Relaxed structures from a DFT study of interstitial B at the Σ5 (310)[001] symmetric tilt grain boundary in θ-CuAl2

They can include metastable forms and reference structures, such as a clean host or a free molecule. Learned potentials proposed many of the starting structures, and made any amorphous part.

A periodic cell (Al112BCu56), relaxed in r2SCAN with the first 28 atoms held:
169
Lattice="9.5995 0 0 -2.3999 9.4891 0 0 0 26.7024" pbc="T T T"
Cu 1.197 1.057 0
Cu 3.603 1.057 0
Cu 5.996 1.057 0
Cu 8.403 1.057 0
Al 0 3.394 0
Al 4.8 3.394 0
Al 2.4 5.23 0
Al 7.2 5.23 0
Al 0 6.384 0
Al 4.8 6.384 0
Al 2.4 8.301 0
Al 7.2 8.301 0
Al 0 8.804 1.514
Al 4.8 8.804 1.514
Al 2.4 2.554 1.641
Al 7.2 2.554 1.641
Cu -1.173 4.744 1.987
Cu 1.174 4.744 1.987
Cu 3.627 4.744 1.987
Cu 5.973 4.744 1.987
Cu -1.173 4.744 24.716
Cu 1.174 4.744 24.716
Cu 3.627 4.744 24.716
Cu 5.973 4.744 24.716
Al 2.4 2.554 25.062
Al 7.2 2.554 25.062
Al 0 8.804 25.188
Al 4.8 8.804 25.188
Al 0 0.725 2.245
Al 4.801 0.729 2.241
Al 2.407 6.947 2.275
Al 7.19 6.948 2.273
Al -0.003 3.121 3.517
Al 4.799 3.112 3.515
Al 0.001 6.307 3.602
Al 4.799 6.295 3.643
Cu -1.199 8.557 3.779
Cu 1.195 8.567 3.783
Cu 3.605 8.566 3.791
Cu 5.992 8.559 3.807
Al 2.398 1.309 4.065
Al 7.196 1.313 4.075
Al 2.401 4.493 4.21
Al 7.199 4.51 4.223
Al 0 0.603 5.441
Al 2.399 6.933 5.354
Al 7.172 6.941 5.407
Al 4.801 0.604 5.45
Cu 1.201 2.826 5.723
Cu 3.596 2.832 5.733
Cu 5.991 2.845 5.737
Cu 8.389 2.824 5.726
Al 0.01 5.06 5.965
Al -0.003 8.285 6.026
Al 4.822 5.096 6.053
Al 4.796 8.292 6.074
Al 2.373 1.191 7.295
Al 7.147 1.217 7.301
Al 2.417 4.399 7.332
Al 7.215 4.412 7.34
Cu -1.173 6.639 7.543
Cu 1.196 6.638 7.579
Cu 3.569 6.67 7.581
Cu 6.005 6.699 7.787
Al 2.304 8.914 7.847
Al 7.208 8.916 7.838
Al -0.032 2.463 7.936
Al 4.763 2.577 7.978
Al 0.151 4.832 9.058
Al 4.719 5.021 9.132
Al 4.577 8.316 9.178
Al 0.011 8.174 9.256
Cu 1.14 0.858 9.571
Cu 3.538 0.936 9.58
Cu 8.334 0.931 9.565
Cu 5.933 0.983 9.585
Al 2.362 3.149 9.741
Al 7.179 3.211 9.745
Al 7.71 6.241 9.798
Al 2.311 6.36 9.834
B 5.834 6.911 10.083
Al 7.056 8.598 11.031
Al -0.035 2.484 11.082
Al 4.787 2.62 11.083
Al 2.302 8.761 11.107
Cu 5.981 4.985 11.262
Cu 1.172 4.685 11.392
Cu 3.5 4.724 11.372
Cu 8.334 4.633 11.47
Al 0.002 6.888 11.738
Al 4.506 6.992 11.741
Al 2.302 0.667 11.841
Al 7.145 0.751 11.86
Al 4.731 1.209 13.339
Al 4.809 4.404 13.316
Cu -1.291 8.402 13.307
Cu 5.918 8.432 13.337
Al -0.06 1.157 13.365
Al 2.466 3.1 13.378
Al -0.007 4.098 13.396
Al 2.306 6.082 13.384
Al 7.169 6.087 13.384
Cu 1.122 8.424 13.356
Cu 3.512 8.477 13.368
Al 7.126 3.094 13.497
Al 2.344 0.669 14.86
Al 7.13 0.672 14.886
Al -0.077 6.932 14.998
Al 4.736 6.942 14.994
Cu 3.527 4.734 15.326
Cu 8.333 4.741 15.349
Cu 1.176 4.747 15.363
Cu 5.981 4.743 15.358
Al 4.755 2.537 15.606
Al 7.132 8.75 15.586
Al 2.321 8.756 15.604
Al -0.054 2.527 15.654
Al 2.364 6.365 16.877
Al 7.16 6.369 16.879
Al 2.356 3.179 16.97
Al 7.147 3.171 16.974
Cu 1.157 0.912 17.137
Cu 3.547 0.924 17.147
Cu 5.952 0.91 17.15
Cu 8.346 0.911 17.153
Al -0.042 8.175 17.439
Al 4.758 8.17 17.441
Al -0.041 4.983 17.583
Al 4.756 4.984 17.571
Al -0.031 2.544 18.735
Al 4.771 2.546 18.732
Al 2.356 8.883 18.821
Al 7.156 8.883 18.821
Cu 1.165 6.648 19.093
Cu 3.567 6.649 19.094
Cu 5.965 6.646 19.093
Cu -1.232 6.655 19.093
Al 2.368 1.192 19.405
Al 7.166 1.19 19.412
Al 2.375 4.403 19.355
Al 7.176 4.405 19.355
Al -0.026 5.071 20.702
Al 4.774 5.071 20.705
Al -0.019 8.285 20.653
Al 4.78 8.281 20.653
Cu 1.185 2.827 20.969
Cu 3.582 2.822 20.969
Cu 5.984 2.828 20.97
Cu 8.382 2.824 20.97
Al -0.01 0.59 21.236
Al 4.79 0.589 21.239
Al 2.378 6.931 21.327
Al 7.178 6.93 21.327
Al 2.393 4.492 22.488
Al 7.192 4.495 22.487
Al 2.388 1.302 22.626
Al 7.189 1.304 22.626
Cu -1.202 8.558 22.914
Cu 1.189 8.561 22.916
Cu 3.598 8.558 22.914
Cu 5.989 8.562 22.916
Al -0.002 6.298 23.083
Al 4.798 6.301 23.084
Al -0.007 3.117 23.184
Al 4.792 3.116 23.184
Al 2.396 6.945 24.43
Al 7.193 6.946 24.428
Al 0.001 0.726 24.456
Al 4.8 0.725 24.456

A slab (Al112BCu56), relaxed in r2SCAN with the first 28 atoms held:
169
Lattice="9.5995 0 0 -2.3999 9.4891 0 0 0 38.23" pbc="T T F"
Cu -1.171 4.779 16.171
Cu 1.175 4.779 16.171
Cu 3.628 4.779 16.171
Cu 5.974 4.779 16.171
Al 2.402 2.585 16.505
Al 7.201 2.585 16.505
Al 0.002 8.845 16.641
Al 4.801 8.845 16.641
Al 0.002 6.408 18.136
Al 4.801 6.408 18.136
Cu 1.198 1.093 18.152
Cu 3.605 1.093 18.152
Cu 5.998 1.093 18.152
Cu 8.405 1.093 18.152
Al 0.002 3.423 18.158
Al 4.801 3.423 18.158
Al 2.402 5.254 18.166
Al 7.201 5.254 18.166
Al 2.402 8.339 18.163
Al 7.201 8.339 18.163
Al 0.002 8.835 19.67
Al 4.801 8.835 19.67
Al 2.402 2.576 19.808
Al 7.201 2.576 19.808
Cu -1.171 4.767 20.154
Cu 1.176 4.767 20.154
Cu 3.628 4.767 20.154
Cu 5.975 4.767 20.154
B 2.401 6.531 6.408
Al 2.399 0.195 6.506
Al 7.23 0.169 6.5
Al 0.168 6.983 6.537
Al 4.635 6.971 6.519
Cu -1.189 4.84 6.835
Cu 1.213 4.817 6.764
Cu 3.592 4.81 6.751
Cu 5.995 4.839 6.824
Al 2.406 8.646 6.983
Al 7.222 8.817 7.101
Al 0.007 2.705 7.214
Al 4.805 2.694 7.17
Al 2.418 3.226 8.348
Al 7.191 3.226 8.341
Al 7.203 6.437 8.277
Cu 5.996 0.949 8.546
Al 2.411 6.276 8.544
Cu 1.218 1.014 8.619
Cu 3.618 0.958 8.572
Cu 8.397 1.007 8.601
Al 4.844 5.059 9.046
Al 4.838 8.246 8.953
Al -0.017 8.263 8.96
Al -0.026 5.073 9.053
Al 4.813 2.575 10.145
Al -0.005 2.604 10.165
Al 2.414 8.942 10.271
Al 7.205 8.958 10.264
Cu -1.2 6.716 10.553
Cu 1.191 6.727 10.607
Cu 3.626 6.719 10.607
Cu 6.02 6.709 10.552
Al 7.203 1.256 10.832
Al 2.41 4.464 10.778
Al 7.207 4.455 10.774
Al 2.405 1.228 10.86
Al -0.005 8.345 12.133
Al 4.811 8.359 12.114
Al -0.006 5.129 12.159
Al 4.818 5.123 12.158
Cu 1.205 2.891 12.393
Cu 3.602 2.881 12.386
Cu 6.005 2.87 12.392
Cu 8.404 2.881 12.404
Al 0.007 0.637 12.69
Al 4.8 0.633 12.679
Al 2.405 6.98 12.807
Al 7.206 6.981 12.785
Al 2.403 4.537 13.944
Al 7.199 4.534 13.938
Al 2.399 1.352 14.053
Al 7.203 1.353 14.064
Cu -1.196 8.606 14.374
Cu 1.201 8.609 14.375
Cu 3.605 8.607 14.372
Cu 5.996 8.603 14.366
Al 0.002 6.347 14.549
Al 4.799 6.339 14.541
Al 0.002 3.154 14.624
Al 4.804 3.155 14.62
Al -0.001 0.773 15.908
Al 4.801 0.775 15.912
Al 2.401 6.985 15.895
Al 7.198 6.984 15.895
Al 0.001 0.747 20.407
Al 4.802 0.748 20.407
Al 2.401 6.972 20.434
Al 7.202 6.971 20.434
Al 0.004 3.138 21.676
Al 4.805 3.139 21.677
Al 0.002 6.32 21.792
Al 4.802 6.32 21.793
Cu -1.193 8.58 21.954
Cu 1.2 8.58 21.958
Cu 3.607 8.58 21.956
Cu 5.999 8.58 21.957
Al 2.404 1.326 22.242
Al 7.203 1.327 22.243
Al 2.4 4.53 22.381
Al 7.201 4.529 22.382
Al 0.006 0.615 23.63
Al 4.805 0.616 23.631
Al 2.409 6.955 23.566
Al 7.208 6.955 23.565
Cu 1.207 2.858 23.893
Cu 3.604 2.861 23.892
Cu 6.007 2.859 23.894
Cu 8.404 2.862 23.893
Al 0.006 5.107 24.183
Al 4.805 5.107 24.183
Al 0.004 8.297 24.217
Al 4.804 8.297 24.218
Al 2.409 1.217 25.433
Al 7.21 1.218 25.434
Al 2.407 4.424 25.535
Al 7.207 4.425 25.534
Cu -1.189 6.673 25.813
Cu 1.208 6.673 25.81
Cu 3.611 6.674 25.814
Cu 6.008 6.674 25.809
Al 0.008 2.601 26.124
Al 4.807 2.6 26.123
Al 2.41 8.913 26.051
Al 7.209 8.913 26.051
Al 0.011 5.012 27.339
Al 4.811 5.011 27.338
Al 0.013 8.227 27.452
Al 4.813 8.227 27.453
Cu 1.216 0.975 27.672
Cu 3.607 0.976 27.671
Cu 6.015 0.976 27.673
Cu 8.407 0.976 27.671
Al 2.408 3.21 27.942
Al 7.208 3.21 27.942
Al 2.407 6.376 28.048
Al 7.208 6.376 28.047
Al 0.008 2.524 29.247
Al 4.808 2.524 29.247
Al 2.413 8.835 29.192
Al 7.212 8.835 29.192
Cu -1.187 4.746 29.588
Cu 1.204 4.746 29.587
Cu 3.613 4.747 29.589
Cu 6.004 4.747 29.586
Al 2.41 0.628 29.933
Al 7.21 0.628 29.934
Al 0.007 6.98 29.865
Al 4.806 6.981 29.866
Al 2.407 6.384 31.032
Al 7.206 6.383 31.033
Al 2.414 3.049 31.089
Al 7.212 3.05 31.088
Cu -1.203 8.517 31.422
Cu 1.218 8.516 31.421
Cu 3.597 8.518 31.423
Cu 6.018 8.516 31.422
Al 0.005 1.195 31.633
Al 4.803 1.196 31.632
Al 0.014 3.913 31.703
Al 4.814 3.914 31.704

A slab (Al112BCu56), relaxed in r2SCAN with the first 28 atoms held:
169
Lattice="9.5995 0 0 -2.3999 9.4891 0 0 0 38.23" pbc="T T F"
Cu -1.171 4.779 16.171
Cu 1.175 4.779 16.171
Cu 3.628 4.779 16.171
Cu 5.974 4.779 16.171
Al 2.402 2.585 16.505
Al 7.201 2.585 16.505
Al 0.002 8.845 16.641
Al 4.801 8.845 16.641
Al 0.002 6.408 18.136
Al 4.801 6.408 18.136
Cu 1.198 1.093 18.152
Cu 3.605 1.093 18.152
Cu 5.998 1.093 18.152
Cu 8.405 1.093 18.152
Al 0.002 3.423 18.158
Al 4.801 3.423 18.158
Al 2.402 5.254 18.166
Al 7.201 5.254 18.166
Al 2.402 8.339 18.163
Al 7.201 8.339 18.163
Al 0.002 8.835 19.67
Al 4.801 8.835 19.67
Al 2.402 2.576 19.808
Al 7.201 2.576 19.808
Cu -1.171 4.767 20.154
Cu 1.176 4.767 20.154
Cu 3.628 4.767 20.154
Cu 5.975 4.767 20.154
Al 2.411 0.14 6.517
Al 7.21 0.141 6.517
Al 0.006 6.915 6.588
Al 4.806 6.916 6.588
Cu -1.18 4.748 6.791
Cu 1.2 4.749 6.789
Cu 3.62 4.748 6.79
Cu 6 4.749 6.789
Al 2.412 8.762 7.139
Al 7.211 8.762 7.138
Al 0.01 2.617 7.183
Al 4.81 2.616 7.183
Al 2.408 3.214 8.348
Al 7.207 3.213 8.348
Al 2.411 6.341 8.287
Al 7.211 6.342 8.287
Cu 1.213 0.978 8.627
Cu 3.603 0.978 8.627
Cu 6.013 0.978 8.627
Cu 8.403 0.978 8.627
Al 0.015 5.065 9.021
Al 4.814 5.065 9.021
Al 0.01 8.246 8.975
Al 4.81 8.246 8.975
Al 0.003 2.603 10.166
Al 4.803 2.604 10.166
Al 2.41 8.93 10.276
Al 7.209 8.93 10.276
Cu -1.191 6.697 10.546
Cu 1.215 6.697 10.547
Cu 3.609 6.697 10.546
Cu 6.015 6.697 10.547
Al 2.41 4.451 10.758
Al 7.21 4.45 10.759
Al 2.405 1.224 10.88
Al 7.205 1.225 10.879
Al 0.006 5.127 12.143
Al 4.805 5.128 12.143
Al 0.007 8.322 12.115
Al 4.807 8.323 12.114
Cu 1.204 2.884 12.399
Cu 3.601 2.885 12.403
Cu 6.004 2.885 12.399
Cu 8.401 2.885 12.403
Al 0.003 0.637 12.689
Al 4.802 0.637 12.688
Al 2.41 6.974 12.777
Al 7.211 6.973 12.777
Al 2.399 4.54 13.942
Al 7.199 4.539 13.942
Al 2.401 1.351 14.065
Al 7.202 1.35 14.065
Cu -1.194 8.601 14.37
Cu 1.2 8.6 14.367
Cu 3.605 8.601 14.368
Cu 6 8.599 14.368
Al 0.002 6.338 14.54
Al 4.801 6.338 14.54
Al 0.002 3.155 14.627
Al 4.802 3.155 14.627
Al -0.002 0.77 15.908
Al 4.799 0.769 15.908
Al 2.401 6.984 15.893
Al 7.2 6.983 15.894
Al 0.002 0.75 20.408
Al 4.799 0.752 20.408
Al 2.398 6.973 20.434
Al 7.202 6.974 20.436
Al 0.003 3.142 21.682
Al 4.802 3.141 21.677
Al 0.003 6.32 21.795
Al 4.799 6.323 21.785
Cu 3.605 8.584 21.949
Cu -1.193 8.584 21.959
Cu 1.198 8.583 21.959
Cu 5.998 8.584 21.957
Al 2.401 1.333 22.247
Al 7.203 1.332 22.245
Al 2.399 4.534 22.378
Al 7.198 4.532 22.376
Al 0.002 0.627 23.628
Al 4.804 0.622 23.627
Al 2.404 6.956 23.564
Al 7.208 6.959 23.566
Cu 1.203 2.871 23.902
Cu 3.6 2.87 23.894
Cu 6.005 2.869 23.894
Cu 8.401 2.874 23.896
Al 0.003 5.114 24.196
Al 4.803 5.112 24.177
Al 0.005 8.3 24.223
Al 4.801 8.305 24.213
Al 2.4 1.227 25.431
Al 7.21 1.229 25.43
Al 7.205 4.425 25.55
Al 2.407 4.427 25.553
Cu -1.187 6.676 25.825
Cu 1.203 6.677 25.824
Cu 3.604 6.677 25.8
Cu 6.01 6.675 25.798
Al 2.393 8.922 26.044
Al 7.222 8.919 26.045
Al 0.009 2.623 26.136
Al 4.8 2.608 26.115
Al 4.805 5.023 27.326
Al 0.017 5.019 27.393
Al 4.813 8.276 27.354
Al 0.011 8.216 27.491
Cu 1.214 0.976 27.671
Cu 3.591 0.981 27.668
Cu 6.016 0.988 27.669
Cu 8.412 0.986 27.669
Al 2.373 3.236 27.973
Al 7.24 3.226 27.961
Al 7.215 6.363 28.047
Al 2.396 6.388 28.06
Al 4.803 2.581 29.105
Al 7.198 8.834 29.199
Al 2.415 8.861 29.197
Al 0.009 2.492 29.293
Cu 3.631 4.812 29.612
Cu 5.988 4.786 29.595
Cu -1.192 4.731 29.668
Cu 1.215 4.756 29.695
Al 4.791 7.116 29.71
Al 7.246 0.702 29.946
Al 0.023 6.986 29.92
Al 2.364 0.701 29.954
Al 2.582 3.127 31.132
Al 7.033 3.124 31.146
Al 7.233 6.386 31.11
Al 2.409 6.463 31.123
B 4.813 3.437 31.161
Cu -1.208 8.521 31.405
Cu 5.994 8.485 31.442
Cu 1.216 8.616 31.409
Cu 3.595 8.635 31.433
Al 4.782 1.309 31.586
Al -0.017 1.141 31.672
Al 0.008 3.767 31.73
Al 4.809 5.503 31.949

A slab (Al112BCu56), relaxed in r2SCAN with the first 28 atoms held:
169
Lattice="9.5995 0 0 -2.3999 9.4891 0 0 0 38.23" pbc="T T F"
Cu -1.171 4.779 16.171
Cu 1.175 4.779 16.171
Cu 3.628 4.779 16.171
Cu 5.974 4.779 16.171
Al 2.402 2.585 16.505
Al 7.201 2.585 16.505
Al 0.002 8.845 16.641
Al 4.801 8.845 16.641
Al 0.002 6.408 18.136
Al 4.801 6.408 18.136
Cu 1.198 1.093 18.152
Cu 3.605 1.093 18.152
Cu 5.998 1.093 18.152
Cu 8.405 1.093 18.152
Al 0.002 3.423 18.158
Al 4.801 3.423 18.158
Al 2.402 5.254 18.166
Al 7.201 5.254 18.166
Al 2.402 8.339 18.163
Al 7.201 8.339 18.163
Al 0.002 8.835 19.67
Al 4.801 8.835 19.67
Al 2.402 2.576 19.808
Al 7.201 2.576 19.808
Cu -1.171 4.767 20.154
Cu 1.176 4.767 20.154
Cu 3.628 4.767 20.154
Cu 5.975 4.767 20.154
Al 7.208 1.724 6.271
Al -0.029 6.846 6.549
Al 0.004 9.473 6.492
Al 4.776 7.017 6.636
Cu 1.19 4.741 6.805
Cu 8.391 4.697 6.767
Cu 3.612 4.835 6.802
Cu 5.993 4.855 6.779
Al 0.036 2.603 7.102
Al 4.808 2.685 7.094
Al 2.581 8.832 7.097
Al 7.032 8.826 7.079
B 4.81 9.145 7.06
Al 2.42 3.208 8.295
Al 2.361 6.406 8.263
Al 7.243 6.403 8.274
Cu 1.207 0.952 8.549
Cu 3.614 0.978 8.522
Al 7.19 3.339 8.504
Cu 6.032 1.033 8.606
Cu 8.388 1.007 8.623
Al 0.01 8.203 8.929
Al -0.002 5.054 9.012
Al 4.814 5.082 9.016
Al 4.804 8.294 9.118
Al 0.014 2.581 10.167
Al 4.791 2.608 10.154
Al 2.374 8.947 10.247
Al 7.243 8.936 10.262
Cu -1.185 6.698 10.55
Cu 1.214 6.688 10.548
Cu 3.591 6.694 10.549
Cu 6.016 6.7 10.553
Al 2.409 4.43 10.719
Al 2.412 1.226 10.827
Al 7.201 1.228 10.894
Al 7.211 4.492 10.854
Al 4.791 5.129 12.148
Al 0.009 8.338 12.104
Al 4.801 8.321 12.126
Al 0.021 5.127 12.151
Cu 1.208 2.88 12.389
Cu 3.598 2.884 12.389
Cu 6.001 2.882 12.412
Cu 8.405 2.88 12.414
Al 0.004 0.633 12.675
Al 4.804 0.636 12.672
Al 2.401 6.979 12.781
Al 7.213 6.976 12.783
Al 2.399 4.536 13.939
Al 7.198 4.54 13.947
Al 2.401 1.353 14.054
Al 7.2 1.351 14.069
Cu -1.195 8.608 14.368
Cu 1.199 8.607 14.361
Cu 3.604 8.605 14.369
Cu 6 8.604 14.369
Al 0.001 6.345 14.545
Al 4.802 6.341 14.54
Al 0.005 3.156 14.627
Al 4.798 3.154 14.627
Al -0.001 0.769 15.913
Al 4.798 0.771 15.911
Al 2.399 6.987 15.892
Al 7.202 6.985 15.891
Al 0 0.749 20.407
Al 4.8 0.745 20.406
Al 2.399 6.971 20.433
Al 7.2 6.97 20.433
Al 0.005 3.139 21.677
Al 4.805 3.137 21.675
Al 0.001 6.319 21.793
Al 4.801 6.319 21.791
Cu -1.194 8.579 21.952
Cu 1.199 8.579 21.958
Cu 3.606 8.579 21.954
Cu 5.999 8.58 21.957
Al 2.404 1.325 22.243
Al 7.204 1.326 22.244
Al 2.401 4.53 22.381
Al 7.2 4.53 22.381
Al 0.006 0.616 23.63
Al 4.805 0.615 23.631
Al 2.408 6.953 23.566
Al 7.207 6.954 23.566
Cu 1.207 2.858 23.892
Cu 3.604 2.861 23.891
Cu 6.006 2.858 23.893
Cu 8.403 2.861 23.893
Al 0.005 5.106 24.185
Al 4.806 5.106 24.183
Al 0.003 8.296 24.217
Al 4.803 8.296 24.217
Al 2.409 1.217 25.433
Al 7.209 1.217 25.433
Al 2.407 4.423 25.535
Al 7.207 4.423 25.535
Cu -1.19 6.673 25.814
Cu 1.208 6.673 25.81
Cu 3.61 6.673 25.813
Cu 6.008 6.673 25.809
Al 7.21 8.912 26.049
Al 0.008 2.6 26.122
Al 4.808 2.601 26.123
Al 2.41 8.912 26.051
Al 0.011 5.01 27.338
Al 4.811 5.011 27.339
Al 0.013 8.227 27.451
Al 4.813 8.227 27.451
Cu 1.216 0.976 27.671
Cu 3.607 0.976 27.67
Cu 6.016 0.976 27.672
Cu 8.407 0.976 27.67
Al 2.408 3.209 27.943
Al 7.207 3.21 27.943
Al 2.407 6.375 28.048
Al 7.207 6.374 28.047
Al 0.008 2.524 29.246
Al 4.807 2.524 29.247
Al 2.414 8.835 29.191
Al 7.214 8.835 29.191
Cu -1.186 4.745 29.588
Cu 1.204 4.746 29.587
Cu 3.613 4.745 29.589
Cu 6.004 4.746 29.588
Al 2.411 0.629 29.931
Al 7.211 0.629 29.932
Al 0.007 6.98 29.865
Al 4.807 6.98 29.865
Al 2.407 6.385 31.029
Al 7.208 6.385 31.029
Al 2.412 3.049 31.09
Al 7.213 3.049 31.09
Cu -1.201 8.518 31.42
Cu 1.22 8.518 31.419
Cu 3.599 8.518 31.421
Cu 6.019 8.518 31.42
Al 0.009 1.197 31.632
Al 4.809 1.196 31.632
Al 0.014 3.913 31.705
Al 4.814 3.912 31.704

A slab (Al112BCu56), relaxed in r2SCAN with the first 28 atoms held:
169
Lattice="9.5995 0 0 -2.3999 9.4891 0 0 0 38.23" pbc="T T F"
Cu -1.171 4.779 16.171
Cu 1.175 4.779 16.171
Cu 3.628 4.779 16.171
Cu 5.974 4.779 16.171
Al 2.402 2.585 16.505
Al 7.201 2.585 16.505
Al 0.002 8.845 16.641
Al 4.801 8.845 16.641
Al 0.002 6.408 18.136
Al 4.801 6.408 18.136
Cu 1.198 1.093 18.152
Cu 3.605 1.093 18.152
Cu 5.998 1.093 18.152
Cu 8.405 1.093 18.152
Al 0.002 3.423 18.158
Al 4.801 3.423 18.158
Al 2.402 5.254 18.166
Al 7.201 5.254 18.166
Al 2.402 8.339 18.163
Al 7.201 8.339 18.163
Al 0.002 8.835 19.67
Al 4.801 8.835 19.67
Al 2.402 2.576 19.808
Al 7.201 2.576 19.808
Cu -1.171 4.767 20.154
Cu 1.176 4.767 20.154
Cu 3.628 4.767 20.154
Cu 5.975 4.767 20.154
Al 2.411 0.835 6.444
B 2.406 3.012 6.413
Al 4.813 9.426 6.497
Al 4.817 6.809 6.596
Al 0.025 6.968 6.58
Cu 1.233 4.745 6.723
Cu -1.153 4.724 6.791
Cu 3.587 4.701 6.774
Cu 6 4.672 6.811
Al -2.184 8.854 7.023
Al 2.217 8.867 7.011
Al 4.645 2.543 7.076
Al 0.194 2.574 7.086
Al 7.228 3.136 8.246
Al 7.236 6.384 8.216
Al 2.397 6.432 8.259
Cu 6.008 0.949 8.531
Cu 8.426 0.949 8.519
Cu 3.615 0.951 8.749
Al 2.421 3.232 8.654
Cu 1.217 0.955 8.752
Al 4.815 8.21 8.944
Al 4.784 5.039 9.01
Al 0.056 5.084 8.981
Al 0.021 8.239 8.964
Al -0.005 2.622 10.162
Al 4.823 2.585 10.183
Al 2.446 8.914 10.282
Al 7.186 8.892 10.269
Cu -1.19 6.66 10.527
Cu 3.617 6.704 10.543
Cu 6.031 6.663 10.503
Cu 1.215 6.701 10.565
Al 7.216 4.398 10.69
Al 7.215 1.23 10.807
Al 2.412 1.23 10.949
Al 2.416 4.52 10.9
Al -0.017 5.117 12.15
Al 4.844 5.13 12.143
Al 0.006 8.301 12.115
Al 4.817 8.331 12.086
Cu 1.201 2.884 12.43
Cu 3.61 2.895 12.437
Cu 6.016 2.871 12.389
Cu 8.403 2.866 12.385
Al 0.006 0.623 12.677
Al 4.807 0.64 12.694
Al 2.42 6.978 12.784
Al 7.208 6.963 12.767
Al 7.201 4.528 13.935
Al 2.399 4.548 13.956
Al 2.401 1.344 14.073
Al 7.209 1.351 14.068
Cu -1.194 8.594 14.363
Cu 1.204 8.6 14.369
Cu 3.611 8.606 14.368
Cu 5.998 8.597 14.357
Al 0.003 6.339 14.542
Al 4.804 6.341 14.539
Al -0.001 3.156 14.632
Al 4.809 3.153 14.634
Al -0.003 0.763 15.907
Al 4.801 0.768 15.911
Al 2.405 6.983 15.89
Al 7.2 6.985 15.893
Al 0 0.747 20.406
Al 4.8 0.749 20.407
Al 2.4 6.97 20.434
Al 7.2 6.972 20.434
Al 0.006 3.138 21.676
Al 4.804 3.14 21.677
Al 0.001 6.32 21.791
Al 4.802 6.32 21.793
Cu -1.194 8.58 21.954
Cu 1.199 8.58 21.957
Cu 3.606 8.58 21.954
Cu 5.999 8.58 21.958
Al 2.404 1.327 22.244
Al 7.203 1.326 22.244
Al 2.4 4.53 22.381
Al 7.201 4.531 22.381
Al 0.005 0.617 23.631
Al 4.804 0.617 23.629
Al 2.408 6.954 23.566
Al 7.207 6.954 23.566
Cu 1.206 2.86 23.893
Cu 3.603 2.862 23.892
Cu 6.007 2.859 23.893
Cu 8.403 2.863 23.892
Al 0.005 5.108 24.182
Al 4.805 5.107 24.184
Al 0.003 8.297 24.217
Al 4.803 8.298 24.218
Al 2.409 1.219 25.433
Al 7.209 1.219 25.433
Al 2.406 4.425 25.535
Al 7.206 4.425 25.535
Cu -1.19 6.674 25.813
Cu 1.207 6.674 25.809
Cu 3.609 6.675 25.814
Cu 6.007 6.674 25.81
Al 2.408 8.915 26.049
Al 0.008 2.603 26.123
Al 4.807 2.602 26.122
Al 7.208 8.914 26.051
Al 0.01 5.013 27.34
Al 4.81 5.011 27.339
Al 0.012 8.229 27.451
Al 4.812 8.229 27.451
Cu 1.214 0.977 27.672
Cu 3.606 0.978 27.67
Cu 6.014 0.978 27.671
Cu 8.406 0.978 27.67
Al 2.406 3.211 27.944
Al 7.206 3.212 27.944
Al 2.406 6.377 28.048
Al 7.206 6.376 28.047
Al 0.006 2.526 29.247
Al 4.807 2.526 29.247
Al 2.412 8.837 29.191
Al 7.211 8.837 29.191
Cu -1.188 4.748 29.589
Cu 1.203 4.748 29.589
Cu 3.612 4.748 29.589
Cu 6.002 4.748 29.587
Al 2.409 0.631 29.932
Al 7.209 0.632 29.932
Al 0.007 6.982 29.865
Al 4.805 6.982 29.865
Al 2.406 6.387 31.031
Al 7.205 6.387 31.028
Al 2.413 3.051 31.09
Al 7.211 3.051 31.089
Cu -1.203 8.52 31.42
Cu 1.217 8.52 31.42
Cu 3.597 8.521 31.421
Cu 6.017 8.52 31.419
Al 0.005 1.199 31.632
Al 4.805 1.199 31.632
Al 0.014 3.914 31.704
Al 4.813 3.915 31.705
